Relaxed point defects in In3Ga3Ag2O12Au4 (C2/m)

Each is one defect in a periodic cell, named by the atoms that it adds and removes. Nearby atoms may have rearranged, and its site needn't be the most stable one. Unless it was free, the lattice is the bulk crystal's, which may come from another functional.

Ga in place of one Au atom (Ag8Au15Ga13In12O48, charge +2), loosely relaxed in r2SCAN:
96
Lattice="5.4451 -9.4231 -0.0024 5.4451 9.4231 -0.0024 -0.0054 0 12.4883" pbc="T T T"
In 5.454 -6.267 0.029
In 2.731 -4.709 0
In 5.455 -3.148 -0.003
In 8.173 -1.559 -0.003
In 5.449 0.004 0.003
In 2.734 4.711 0.079
O 4.529 -4.705 1.119
O 1.809 0.014 1.13
O 7.248 0.013 1.111
O 4.541 4.712 1.125
O 4.578 -7.828 1.183
O 1.826 -3.116 1.163
O 7.268 -3.125 1.186
O 4.551 -1.573 1.168
O 4.51 1.611 1.179
O 7.269 3.121 1.164
O 4.55 7.853 1.167
O 1.821 3.079 1.43
Au 4.669 -7.774 3.207
Ag 4.481 -4.652 3.216
Au 1.83 -3.102 3.211
Au 7.277 -3.118 3.218
Au 4.559 -1.584 3.209
Ag 1.806 -0.101 3.211
Ag 7.227 -0.009 3.216
Au 4.422 1.658 3.207
Ga 1.83 2.538 3.218
Au 7.26 3.09 3.207
Ag 4.597 4.785 3.223
Au 4.539 7.851 3.211
O 1.819 3.052 5.014
O 4.579 -7.805 5.234
O 4.504 1.622 5.236
O 4.493 -4.709 5.327
O 1.827 -3.102 5.264
O 7.284 -3.112 5.254
O 4.555 -1.593 5.256
O 1.786 0.002 5.301
O 7.214 0.008 5.333
O 7.258 3.105 5.253
O 4.503 4.728 5.333
O 4.549 7.845 5.26
Ga 5.443 -9.417 6.236
Ga 5.419 -6.258 6.219
Ga 5.45 -3.168 6.222
Ga 2.73 -1.561 6.246
Ga 8.17 -1.538 6.247
Ga 5.439 -0.016 6.245
Ga 8.134 1.559 6.246
Ga 5.427 3.176 6.236
Ga 2.74 4.749 6.222
Ga 8.158 4.715 6.241
Ga 5.446 6.28 6.249
Ga 2.719 1.547 6.258
O 6.411 -4.766 7.061
O 3.651 0 7.118
O 9.102 0.034 7.11
O 6.373 4.717 7.121
O 6.357 -7.801 7.175
O 3.628 -3.123 7.207
O 9.068 -3.095 7.215
O 0.902 -1.566 7.206
O 6.343 -1.609 7.205
O 6.291 1.597 7.199
O 3.564 3.132 7.174
O 9.05 3.11 7.2
Au 6.351 -7.801 9.259
Ag 6.372 -4.722 9.264
Au 3.631 -3.136 9.267
Au 9.058 -3.126 9.282
Au 0.901 -1.559 9.267
Au 6.341 -1.605 9.269
Ag 3.639 -0.003 9.265
Ag 9.079 0.012 9.259
Au 6.3 1.588 9.264
Au 3.571 3.148 9.265
Au 9.065 3.116 9.268
Ag 6.361 4.716 9.262
O 6.351 -7.819 11.34
O 3.638 -6.292 11.332
O 3.637 -3.133 11.323
O 9.061 -3.14 11.342
O 0.912 -1.567 11.325
O 6.349 -1.582 11.328
O 6.334 1.584 11.325
O 3.599 3.15 11.348
O 6.407 -4.742 11.446
O 3.645 0.009 11.396
O 9.092 0.011 11.392
O 6.372 4.72 11.389
In 2.73 -1.564 12.478
In 0.002 0.002 12.48
In 2.716 1.571 12.47
In 8.166 1.57 12.477
In 5.445 3.158 12.473
In 5.444 6.284 12.477

Ga in place of one Au atom (Ag8Au15Ga13In12O48, charge +1, atomic moments summing to 0.9 μB), loosely relaxed in r2SCAN:
96
Lattice="5.4451 -9.4231 -0.0024 5.4451 9.4231 -0.0024 -0.0054 0 12.4883" pbc="T T T"
In 5.462 -6.253 0.022
In 2.732 -4.701 0.001
In 5.455 0.017 -0.002
In 2.73 4.717 0.068
O 4.529 -4.692 1.115
O 1.806 0.007 1.096
O 7.251 0.019 1.111
O 4.545 4.721 1.12
O 4.567 -7.826 1.164
O 1.828 -3.11 1.161
O 7.267 -3.108 1.179
O 4.551 -1.566 1.161
O 4.533 1.612 1.165
O 7.276 3.13 1.165
O 4.55 7.854 1.161
O 1.828 3.111 1.323
Au 4.64 -7.776 3.208
Ag 4.482 -4.651 3.217
Au 1.826 -3.114 3.212
Au 7.269 -3.124 3.217
Au 4.56 -1.574 3.208
Ag 1.809 -0.143 3.211
Ag 7.232 0.011 3.217
Au 4.452 1.659 3.212
Ga 1.823 2.501 3.216
Au 7.27 3.095 3.21
Ag 4.594 4.77 3.222
Au 4.536 7.849 3.21
O 1.819 3.083 5.118
O 4.558 -7.82 5.254
O 4.494 -4.71 5.331
O 1.822 -3.113 5.265
O 7.27 -3.112 5.257
O 4.547 -1.595 5.259
O 1.777 -0.014 5.339
O 7.216 0.003 5.335
O 4.524 1.609 5.26
O 7.262 3.103 5.258
O 4.503 4.716 5.334
O 4.542 7.829 5.261
Ga 5.439 -6.262 6.217
Ga 8.166 -4.706 6.211
Ga 5.441 -3.166 6.233
Ga 8.16 -1.55 6.244
Ga 5.435 -0.007 6.244
Ga 10.882 -0.005 6.241
Ga 8.151 1.552 6.245
Ga 5.431 3.164 6.243
Ga 8.159 4.707 6.24
Ga 5.436 6.263 6.249
Ga 2.719 -1.557 6.252
Ga 2.711 1.55 6.254
O 6.391 -4.741 7.093
O 3.652 0 7.129
O 9.096 0.008 7.12
O 6.375 4.707 7.125
O 6.342 -7.817 7.192
O 3.616 -3.121 7.207
O 9.055 -3.114 7.211
O 6.333 -1.603 7.208
O 6.317 1.594 7.206
O 3.582 3.126 7.194
O 9.056 3.112 7.203
O 6.33 7.828 7.21
Au 6.345 -7.815 9.263
Ag 6.371 -4.718 9.266
Au 3.627 -3.125 9.267
Au 9.053 -3.126 9.277
Au 6.34 -1.587 9.269
Ag 3.643 0.011 9.265
Ag 9.079 0.003 9.26
Au 6.33 1.594 9.267
Au 3.6 3.149 9.27
Au 9.073 3.126 9.269
Ag 6.366 4.712 9.264
Au 6.339 7.839 9.264
O 6.347 -7.816 11.329
O 3.64 -6.282 11.333
O 3.633 -3.123 11.321
O 9.059 -3.133 11.339
O 6.347 -1.569 11.325
O 6.347 1.595 11.322
O 3.614 3.157 11.341
O 6.348 7.849 11.315
O 6.395 -4.714 11.42
O 3.653 0.019 11.387
O 9.091 0.01 11.384
O 6.378 4.724 11.387
In 5.45 -3.138 12.48
In 2.729 -1.553 12.465
In 8.167 -1.55 12.482
In 0.002 0.006 12.469
In 2.72 1.577 12.472
In 8.171 1.572 12.474
In 5.453 3.166 12.474
In 5.445 6.283 12.474

Au in place of one O atom (Ag8Au17Ga12In12O47, charge +1), loosely relaxed in r2SCAN:
96
Lattice="5.4451 -9.4231 -0.0024 5.4451 9.4231 -0.0024 -0.0054 0 12.4883" pbc="T T T"
In 5.534 -3.188 -0.001
In 8.262 -1.587 -0.005
In 0.087 -0.032 0.004
In 5.582 -6.305 0.198
O 1.928 -0.001 1.031
O 4.571 -4.697 1.138
O 1.875 -3.139 1.148
O 4.637 -1.599 1.146
O 7.337 -0.027 1.096
O 4.643 1.517 1.087
O 4.638 4.699 1.07
O 4.617 -7.907 1.219
O 7.365 -3.155 1.166
O 7.351 3.096 1.166
O 4.635 7.804 1.153
Au 2.377 2.824 1.904
Ag 3.995 -4.393 3.211
Au 7.319 -3.085 3.218
Au 4.585 -1.559 3.194
Ag 7.279 -0.032 3.206
Ag 1.844 0.061 3.164
Au 4.591 1.556 3.156
Au 7.271 3.085 3.215
Ag 4.524 4.713 3.194
Au 7.132 6.41 3.19
Au 4.543 7.837 3.201
Au 9.988 1.546 3.264
Au 6.22 -5.612 3.652
O 4.522 -1.583 5.24
O 9.948 -1.581 5.249
O 4.537 1.608 5.205
O 7.205 6.355 5.242
O 7.242 -3.102 5.272
O 1.737 0.031 5.298
O 7.2 0.005 5.324
O 9.95 1.607 5.309
O 7.252 3.121 5.267
O 4.472 4.726 5.32
O 4.44 -4.681 5.385
O 1.814 3.133 5.417
Ga 2.672 -1.522 6.205
Ga 8.129 -1.539 6.24
Ga 5.418 0.014 6.207
Ga 10.851 0.008 6.242
Ga 2.688 1.559 6.216
Ga 5.418 3.174 6.208
Ga 5.402 6.273 6.222
Ga 8.139 -4.708 6.269
Ga 5.397 -3.142 6.264
Ga 8.13 1.551 6.259
Ga 8.123 4.729 6.268
Ga 5.405 -6.258 6.372
O 3.625 0.023 7.073
O 9.058 -0.007 7.137
O 6.349 4.73 7.112
O 6.298 -7.859 7.242
O 6.327 -4.664 7.181
O 3.555 -3.073 7.205
O 9.035 -3.111 7.201
O 6.298 -1.579 7.2
O 6.307 1.598 7.19
O 3.639 3.11 7.191
O 6.299 7.851 7.189
O 9.022 3.124 7.262
Au 0.919 -1.581 9.246
Ag 3.689 -0.063 9.181
Au 6.381 1.574 9.247
Au 3.69 3.123 9.221
Ag 6.404 4.698 9.244
Au 6.328 -7.846 9.283
Au 3.668 -6.307 9.333
Ag 6.369 -4.732 9.321
Au 3.628 -3.126 9.262
Au 6.374 -1.616 9.255
Ag 9.097 -0.017 9.268
Au 3.642 6.29 9.254
O 3.713 -3.168 11.316
O 0.99 -1.59 11.3
O 6.447 -1.647 11.309
O 3.784 -0.12 11.288
O 0.926 1.588 11.336
O 6.446 1.553 11.302
O 3.747 3.129 11.262
O 3.699 6.268 11.307
O 3.781 -6.326 11.393
O 9.178 -0.031 11.388
O 6.464 4.675 11.364
O 6.448 -4.797 11.455
In 2.841 1.466 12.18
In 5.561 -0.053 12.441
In 2.832 4.694 12.45
In 5.535 6.256 12.426
In 2.806 -4.747 12.465
In 2.812 -1.611 12.476
In 8.262 1.536 12.478
In 5.548 3.117 12.475

In in place of one O atom (Ag8Au16Ga12In13O47, charge +1), loosely relaxed in r2SCAN:
96
Lattice="5.4451 -9.4231 -0.0024 5.4451 9.4231 -0.0024 -0.0054 0 12.4883" pbc="T T T"
In 5.507 -6.259 -0.003
In 5.501 -3.14 0.027
In 8.227 -1.552 0.036
In 2.786 -1.539 0.034
In 5.517 0.007 0.006
In 2.793 -4.7 0.06
In 0.064 0.013 0.055
In 8.236 1.573 0.059
In 5.506 6.28 0.067
O 1.966 3.2 0.918
O 4.448 4.667 1.029
O 7.36 -3.19 1.099
O 7.301 0.005 1.145
O 1.884 0.059 1.122
O 4.582 1.599 1.127
O 4.627 -7.809 1.223
O 4.609 -4.713 1.153
O 1.915 -3.094 1.221
O 4.618 -1.564 1.194
O 7.297 3.139 1.196
O 4.601 7.847 1.218
In 3.066 3.795 2.611
Au 7.261 -3.112 3.176
Au 4.596 -1.583 3.241
Ag 1.805 0.071 3.24
Au 4.584 1.497 3.205
Au 7.271 3.078 3.24
Au 4.536 -7.843 3.269
Ag 4.566 -4.758 3.273
Au 2.056 -2.99 3.266
Au 9.98 -1.555 3.257
Ag 7.257 -0.032 3.251
Ag 5.244 5.115 3.296
Au 6.939 -6.448 4.498
O 1.816 -3.114 5.308
O 7.214 -3.095 5.253
O 4.506 -1.632 5.29
O 9.938 -1.611 5.299
O 4.538 1.509 5.271
O 9.818 1.485 5.31
O 7.203 3.083 5.286
O 4.374 -4.705 5.388
O 1.707 -0.093 5.367
O 7.157 -0.043 5.369
O 4.485 4.719 5.38
Ga 8.14 -4.662 6.217
Ga 5.379 3.135 6.22
Ga 5.253 -6.312 6.333
Ga 5.374 -3.188 6.256
Ga 2.661 -1.599 6.299
Ga 8.094 -1.561 6.273
Ga 5.388 -0.049 6.266
Ga 10.801 -0.045 6.283
Ga 2.668 1.435 6.256
Ga 8.06 1.494 6.281
Ga 8.081 4.699 6.283
Ga 5.392 6.248 6.295
O 6.345 -4.763 7.072
O 3.49 3.072 7.096
O 6.26 -7.877 7.22
O 8.989 -3.126 7.21
O 6.273 -1.635 7.244
O 3.596 -0.049 7.151
O 9.014 -0.049 7.198
O 6.261 1.569 7.234
O 6.324 4.688 7.161
O 3.565 -3.134 7.274
O 8.965 3.082 7.263
O 6.268 7.79 7.268
Au 3.616 3.08 9.14
Ag 6.287 -4.712 9.185
Au 9.082 -3.08 9.245
Au 6.3 -7.881 9.27
Au 3.609 -3.129 9.326
Au 6.335 -1.605 9.299
Ag 3.639 -0.049 9.272
Ag 9.059 -0.003 9.328
Au 6.345 1.575 9.287
Au 9.032 3.11 9.327
Ag 6.371 4.721 9.304
Au 6.331 7.817 9.33
O 3.742 3.095 11.174
O 6.305 -4.677 11.285
O 6.411 -1.579 11.35
O 0.913 1.57 11.318
O 6.432 1.575 11.338
O 3.74 6.391 11.285
O 3.66 -6.285 11.38
O 3.667 -3.12 11.379
O 0.952 -1.578 11.39
O 3.723 -0.03 11.377
O 9.149 0.016 11.45
O 6.435 4.749 11.44
In 2.762 4.741 12.091
In 2.78 1.557 12.359
In 5.506 3.147 12.438

In in place of one O atom (Ag8Au16Ga12In13O47, charge +3), loosely relaxed in r2SCAN:
96
Lattice="5.4451 -9.4231 -0.0024 5.4451 9.4231 -0.0024 -0.0054 0 12.4883" pbc="T T T"
In 5.457 -6.277 0.02
In 5.448 -3.16 0.015
In 2.737 -1.558 0.025
In 8.18 -1.563 0.039
In 0.014 0 0.015
In 8.176 1.556 0.031
In 2.741 -4.715 0.056
In 5.457 6.27 0.086
O 1.927 3.185 1.021
O 7.308 -3.205 1.132
O 1.823 0.038 1.11
O 7.242 -0.006 1.149
O 4.387 4.635 1.148
O 4.559 -7.844 1.201
O 4.558 -4.726 1.156
O 1.86 -3.115 1.228
O 4.575 -1.581 1.197
O 4.528 1.585 1.153
O 7.249 3.121 1.199
O 4.553 7.836 1.217
In 2.948 3.804 2.724
Au 7.271 -3.124 3.173
Au 4.589 -1.592 3.232
Ag 1.795 -0.036 3.218
Ag 7.227 -0.014 3.234
Au 9.889 1.541 3.235
Au 4.548 1.55 3.188
Au 7.259 3.086 3.237
Ag 4.522 -4.768 3.265
Au 2.012 -3.016 3.263
Au 9.977 -1.551 3.251
Ag 5.172 5.076 3.277
Au 6.758 -6.789 4.309
O 7.266 -3.108 5.229
O 4.535 1.549 5.236
O 1.837 -3.091 5.309
O 4.547 -1.617 5.273
O 9.969 -1.587 5.295
O 7.193 -0.012 5.34
O 9.889 1.559 5.303
O 7.223 3.107 5.285
O 4.486 4.736 5.332
O 4.412 -4.72 5.391
O 1.747 -0.054 5.365
Ga 5.407 -3.172 6.232
Ga 5.41 3.157 6.218
Ga 8.207 -4.59 6.289
Ga 2.705 -1.583 6.299
Ga 8.136 -1.527 6.261
Ga 5.433 -0.04 6.26
Ga 10.839 -0.024 6.28
Ga 2.742 1.436 6.275
Ga 8.074 1.529 6.285
Ga 8.091 4.728 6.284
Ga 5.436 6.288 6.291
Ga 5.224 -6.254 6.396
O 6.403 -4.787 7.01
O 3.652 -0.037 7.147
O 3.498 3.112 7.073
O 6.319 4.714 7.15
O 6.311 -7.782 7.154
O 9.041 -3.09 7.225
O 6.326 -1.638 7.219
O 9.05 -0.001 7.168
O 6.267 1.582 7.22
O 3.605 -3.124 7.257
O 8.95 3.108 7.279
O 6.308 7.834 7.262
Au 6.317 -7.81 9.244
Ag 6.291 -4.723 9.182
Au 3.593 3.1 9.153
Au 3.606 -3.134 9.316
Au 9.087 -3.084 9.276
Au 6.348 -1.622 9.287
Ag 3.641 -0.051 9.28
Ag 9.054 0.005 9.307
Au 6.309 1.579 9.283
Au 9.006 3.116 9.341
Ag 6.333 4.727 9.313
Au 6.326 7.834 9.325
O 3.685 3.094 11.208
O 6.325 -7.838 11.306
O 6.278 -4.711 11.311
O 6.373 -1.608 11.345
O 6.362 1.566 11.336
O 3.693 6.351 11.323
O 3.616 -3.138 11.37
O 3.672 -0.033 11.386
O 9.09 -0.006 11.43
O 9.06 3.128 11.379
O 6.349 7.825 11.377
O 6.357 4.733 11.464
In 8.16 -4.704 12.155
In 2.728 1.546 12.383
In 5.462 -0.017 12.48
In 5.45 3.132 12.468

In in place of one O atom (Ag8Au16Ga12In13O47, charge +2, atomic moments summing to 0.8 μB), loosely relaxed in r2SCAN:
96
Lattice="5.4451 -9.4231 -0.0024 5.4451 9.4231 -0.0024 -0.0054 0 12.4883" pbc="T T T"
In 5.463 -6.265 0.012
In 5.453 -3.147 0.014
In 8.183 -1.555 0.036
In 2.742 -1.546 0.027
In 0.019 0.009 0.037
In 5.471 -0.001 -0.002
In 8.186 1.567 0.043
In 2.747 -4.706 0.053
In 5.461 6.278 0.071
O 1.924 3.199 0.987
O 4.562 -4.714 1.15
O 7.309 -3.191 1.114
O 1.832 0.047 1.121
O 7.251 0.002 1.145
O 4.537 1.596 1.143
O 4.403 4.66 1.079
O 4.572 -7.824 1.212
O 1.869 -3.103 1.22
O 4.577 -1.57 1.193
O 7.254 3.132 1.194
O 4.557 7.842 1.216
In 2.988 3.828 2.671
Au 7.254 -3.113 3.174
Au 4.588 -1.585 3.233
Ag 1.788 0.016 3.234
Ag 7.236 -0.02 3.241
Au 4.549 1.537 3.198
Au 7.262 3.077 3.235
Ag 4.539 -4.766 3.263
Au 2.034 -3.001 3.261
Au 9.973 -1.557 3.253
Au 9.931 1.563 3.254
Ag 5.221 5.085 3.277
Au 6.854 -6.659 4.41
O 7.246 -3.106 5.242
O 1.831 -3.109 5.306
O 4.533 -1.625 5.278
O 9.956 -1.604 5.297
O 4.542 1.53 5.254
O 9.844 1.517 5.311
O 7.216 3.092 5.283
O 4.401 -4.717 5.386
O 1.731 -0.088 5.371
O 7.179 -0.032 5.354
O 4.484 4.727 5.355
Ga 5.401 -3.181 6.236
Ga 5.398 3.145 6.217
Ga 8.185 -4.624 6.266
Ga 2.69 -1.597 6.295
Ga 8.121 -1.546 6.268
Ga 5.417 -0.046 6.262
Ga 10.822 -0.039 6.283
Ga 2.713 1.431 6.266
Ga 8.071 1.507 6.283
Ga 8.09 4.709 6.279
Ga 5.419 6.264 6.29
Ga 5.24 -6.281 6.36
O 6.385 -4.786 7.032
O 3.632 -0.045 7.148
O 3.496 3.092 7.087
O 6.285 -7.83 7.188
O 9.018 -3.111 7.22
O 6.305 -1.641 7.23
O 9.035 -0.031 7.188
O 6.269 1.574 7.226
O 6.325 4.698 7.153
O 3.594 -3.133 7.259
O 8.961 3.096 7.269
O 6.291 7.805 7.266
Au 3.593 3.089 9.15
Ag 6.287 -4.73 9.179
Au 6.302 -7.844 9.259
Au 3.605 -3.131 9.315
Au 9.076 -3.085 9.263
Au 6.334 -1.615 9.291
Ag 3.634 -0.045 9.278
Ag 9.05 -0.001 9.319
Au 6.319 1.578 9.284
Au 9.012 3.113 9.332
Ag 6.346 4.721 9.304
Au 6.322 7.824 9.327
O 3.688 3.095 11.195
O 6.324 -7.842 11.316
O 6.274 -4.694 11.296
O 6.371 -1.589 11.345
O 6.376 1.574 11.336
O 3.693 6.372 11.305
O 3.621 -3.126 11.369
O 3.674 -0.024 11.385
O 9.101 0.008 11.439
O 9.065 3.134 11.377
O 6.376 4.743 11.447
O 6.353 7.84 11.382
In 8.162 -4.692 12.126
In 2.732 1.556 12.386
In 5.457 3.144 12.451

In in place of one Ag atom (Ag7Au16Ga12In13O48, charge +2), loosely relaxed in r2SCAN:
96
Lattice="5.4451 -9.4231 -0.0024 5.4451 9.4231 -0.0024 -0.0054 0 12.4883" pbc="T T T"
In 2.732 -4.718 0.005
In 5.453 -3.157 0.005
In 8.165 -1.565 0
In 8.164 1.558 -0.003
In 5.453 3.15 0.007
In 2.733 4.711 0.002
O 4.527 -4.718 1.122
O 7.246 -0.003 1.11
O 4.525 4.71 1.119
O 4.564 -7.861 1.163
O 1.827 -3.105 1.169
O 7.275 -3.135 1.176
O 4.532 -1.58 1.164
O 1.798 -0.001 1.172
O 4.53 1.572 1.163
O 1.828 3.097 1.168
O 7.276 3.125 1.177
O 4.565 7.855 1.162
Au 4.563 -7.85 3.206
Ag 4.524 -4.702 3.218
Au 1.831 -3.051 3.21
Au 7.28 -3.127 3.214
Au 4.516 -1.569 3.208
Ag 7.221 -0.003 3.217
In 1.631 0.052 3.198
Au 4.518 1.568 3.208
Au 1.833 3.058 3.208
Au 7.283 3.123 3.215
Ag 4.528 4.707 3.219
Au 4.569 7.854 3.206
O 1.78 0.001 5.24
O 1.837 3.092 5.249
O 4.561 -7.839 5.252
O 4.512 -4.718 5.327
O 1.837 -3.092 5.252
O 7.282 -3.117 5.257
O 4.543 -1.597 5.255
O 7.222 0 5.336
O 4.543 1.597 5.256
O 7.282 3.115 5.258
O 4.512 4.718 5.332
O 4.56 7.84 5.254
Ga 5.449 -6.269 6.238
Ga 2.736 -4.723 6.247
Ga 5.454 -3.17 6.236
Ga 8.153 -1.548 6.245
Ga 5.44 -0.001 6.234
Ga 8.15 1.547 6.248
Ga 5.453 3.17 6.238
Ga 2.737 4.725 6.248
Ga 5.45 6.268 6.238
Ga 2.744 -1.58 6.26
Ga 10.861 -0.002 6.274
Ga 2.744 1.578 6.265
O 6.393 -4.729 7.114
O 3.622 -0.002 7.101
O 9.087 0.001 7.128
O 6.394 4.726 7.116
O 3.627 -3.133 7.208
O 9.074 -3.1 7.204
O 0.914 -1.563 7.188
O 6.325 -1.599 7.204
O 0.913 1.562 7.188
O 6.323 1.598 7.205
O 3.625 3.131 7.208
O 9.075 3.1 7.203
Ag 6.365 -4.716 9.265
Au 3.623 -3.141 9.268
Au 9.069 -3.111 9.268
Au 0.91 -1.566 9.259
Au 6.327 -1.594 9.268
Ag 3.64 -0.005 9.255
Ag 9.046 -0.001 9.262
Au 0.908 1.564 9.259
Au 6.324 1.592 9.269
Au 3.621 3.137 9.267
Au 9.071 3.11 9.268
Ag 6.366 4.714 9.266
O 3.636 -3.152 11.322
O 9.072 -3.124 11.328
O 0.913 -1.578 11.327
O 6.339 -1.59 11.327
O 0.911 1.57 11.326
O 6.337 1.583 11.328
O 3.636 3.145 11.32
O 9.073 3.118 11.329
O 6.374 -4.722 11.399
O 3.627 -0.006 11.396
O 9.068 -0.004 11.38
O 6.375 4.712 11.4
In 10.872 -0.004 12.428
In 2.735 1.578 12.447
In 5.442 -6.276 12.483
In 2.735 -1.586 12.455
In 5.447 -0.004 12.483
In 5.443 6.268 12.484

In in place of one Ag atom (Ag7Au16Ga12In13O48, charge +1, atomic moments summing to 0.8 μB), loosely relaxed in r2SCAN:
96
Lattice="5.4451 -9.4231 -0.0024 5.4451 9.4231 -0.0024 -0.0054 0 12.4883" pbc="T T T"
In 2.733 -4.718 0.009
In 5.455 -3.157 0.007
In 8.174 -1.567 0
In 5.456 3.146 0.009
In 2.734 4.706 0.003
In 5.454 6.263 -0.004
O 4.563 -7.86 1.148
O 4.531 -4.721 1.115
O 1.803 -0.006 1.08
O 7.252 -0.004 1.107
O 4.529 4.708 1.115
O 1.834 -3.112 1.158
O 7.279 -3.135 1.174
O 4.539 -1.584 1.156
O 4.536 1.573 1.155
O 1.834 3.1 1.153
O 7.279 3.119 1.175
O 4.565 7.849 1.15
Au 4.548 -7.839 3.205
Ag 4.524 -4.704 3.22
Au 1.834 -3.075 3.21
Au 7.282 -3.121 3.216
Au 4.526 -1.578 3.209
Ag 7.225 -0.005 3.217
In 1.623 0.076 3.195
Au 4.523 1.575 3.209
Au 1.835 3.082 3.208
Au 7.276 3.109 3.216
Ag 4.529 4.708 3.221
Au 4.564 7.845 3.207
O 4.548 -7.826 5.265
O 4.505 -4.711 5.335
O 1.829 -3.099 5.264
O 7.276 -3.114 5.259
O 4.546 -1.594 5.264
O 1.781 0.001 5.33
O 7.225 0.002 5.34
O 4.545 1.598 5.265
O 1.83 3.106 5.265
O 7.275 3.116 5.259
O 4.505 4.715 5.338
O 4.55 7.833 5.265
Ga 5.44 -6.258 6.242
Ga 2.722 -4.711 6.243
Ga 5.445 -3.16 6.239
Ga 8.159 -1.549 6.245
Ga 5.444 0.002 6.239
Ga 8.157 1.553 6.246
Ga 5.445 3.165 6.239
Ga 2.724 4.719 6.246
Ga 5.442 6.264 6.241
Ga 2.729 -1.559 6.259
Ga 10.875 0.001 6.272
Ga 2.729 1.562 6.265
O 6.381 -4.712 7.123
O 3.653 0.001 7.125
O 9.095 0.003 7.129
O 6.382 4.715 7.123
O 6.338 -7.831 7.201
O 3.618 -3.119 7.208
O 9.061 -3.112 7.209
O 6.335 -1.597 7.209
O 6.334 1.601 7.209
O 3.617 3.122 7.208
O 9.059 3.118 7.207
O 6.339 7.835 7.203
Au 6.339 -7.83 9.254
Ag 6.364 -4.708 9.268
Au 3.63 -3.143 9.266
Au 9.062 -3.124 9.271
Au 6.341 -1.597 9.272
Ag 3.656 -0.005 9.254
Ag 9.055 -0.002 9.258
Au 6.34 1.59 9.271
Au 3.63 3.138 9.266
Au 9.061 3.122 9.269
Ag 6.365 4.705 9.269
Au 6.341 7.825 9.256
O 6.35 -7.837 11.305
O 3.639 -3.153 11.32
O 9.072 -3.133 11.33
O 6.348 -1.593 11.33
O 6.347 1.582 11.328
O 3.639 3.139 11.319
O 9.07 3.124 11.327
O 6.351 7.824 11.307
O 6.376 -4.716 11.397
O 3.658 -0.009 11.37
O 9.073 -0.007 11.373
O 6.377 4.702 11.398
In 2.734 -1.576 12.441
In 2.735 1.56 12.433
In 5.441 9.416 12.416
In 5.445 -6.277 12.481
In 5.45 -0.006 12.484
In 8.168 1.556 12.482

In in place of one Au atom (Ag8Au15Ga12In13O48, charge +2), loosely relaxed in r2SCAN:
96
Lattice="5.4451 -9.4231 -0.0024 5.4451 9.4231 -0.0024 -0.0054 0 12.4883" pbc="T T T"
In 2.722 -4.713 0.01
In 5.446 -3.152 0.003
In 2.728 -1.568 0.009
In 8.17 -1.564 0.012
In 0.004 -0.004 0.008
In 5.45 -0.004 0.005
In 8.168 1.56 0.011
In 5.451 3.148 -0.001
In 5.45 6.277 0.005
O 4.535 -4.727 1.112
O 1.811 0.024 1.12
O 7.24 -0.004 1.128
O 4.507 4.704 1.11
O 4.579 -7.816 1.176
O 7.274 -3.173 1.176
O 1.823 -3.125 1.178
O 4.553 -1.584 1.179
O 4.505 1.596 1.174
O 1.824 3.126 1.166
O 7.265 3.118 1.176
O 4.542 7.842 1.18
Au 4.646 -7.768 3.207
Ag 4.487 -4.686 3.215
Au 7.272 -3.24 3.208
Au 1.828 -3.106 3.219
Au 4.563 -1.592 3.217
Ag 1.804 -0.029 3.215
Ag 7.228 -0.032 3.221
Au 4.453 1.638 3.205
In 1.868 3.029 3.193
Au 7.263 3.097 3.216
Ag 4.564 4.751 3.213
Au 4.535 7.842 3.219
O 4.58 -7.802 5.242
O 7.277 -3.15 5.241
O 4.517 1.612 5.24
O 1.827 3.119 5.235
O 4.503 -4.711 5.331
O 1.83 -3.104 5.265
O 4.559 -1.599 5.26
O 1.787 0.015 5.321
O 7.222 -0.003 5.325
O 7.266 3.107 5.26
O 4.502 4.717 5.328
O 4.548 7.836 5.26
Ga 5.44 -3.165 6.244
Ga 2.724 -1.556 6.247
Ga 8.174 -1.542 6.239
Ga 0.002 0.007 6.245
Ga 5.448 -0.014 6.246
Ga 8.15 1.555 6.24
Ga 5.442 3.167 6.241
Ga 8.159 4.718 6.243
Ga 5.449 6.273 6.244
Ga 5.417 -6.253 6.274
Ga 2.725 1.537 6.28
Ga 2.738 4.733 6.274
O 6.385 -4.722 7.118
O 3.663 -0.006 7.123
O 9.104 0.025 7.111
O 6.373 4.716 7.122
O 6.344 -7.816 7.199
O 3.62 -3.12 7.212
O 9.064 -3.102 7.206
O 6.355 -1.611 7.201
O 6.313 1.587 7.199
O 3.606 3.121 7.197
O 9.048 3.116 7.205
O 6.343 7.845 7.206
Au 6.336 -7.832 9.258
Ag 6.346 -4.695 9.255
Au 3.617 -3.134 9.276
Au 9.067 -3.106 9.266
Au 6.354 -1.6 9.272
Ag 3.654 -0.036 9.264
Ag 9.075 0.012 9.269
Au 6.32 1.578 9.27
Au 3.614 3.124 9.255
Au 9.042 3.121 9.266
Ag 6.356 4.717 9.27
Au 6.342 7.847 9.273
O 6.337 -7.846 11.314
O 3.624 -3.137 11.335
O 9.079 -3.108 11.322
O 0.907 -1.576 11.337
O 6.354 -1.59 11.337
O 6.338 1.575 11.335
O 3.629 3.126 11.311
O 9.043 3.126 11.321
O 6.37 -4.71 11.379
O 3.655 -0.023 11.388
O 9.087 0.006 11.409
O 6.362 4.714 11.401
In 5.425 -6.268 12.43
In 2.721 1.547 12.419
In 2.736 4.721 12.432
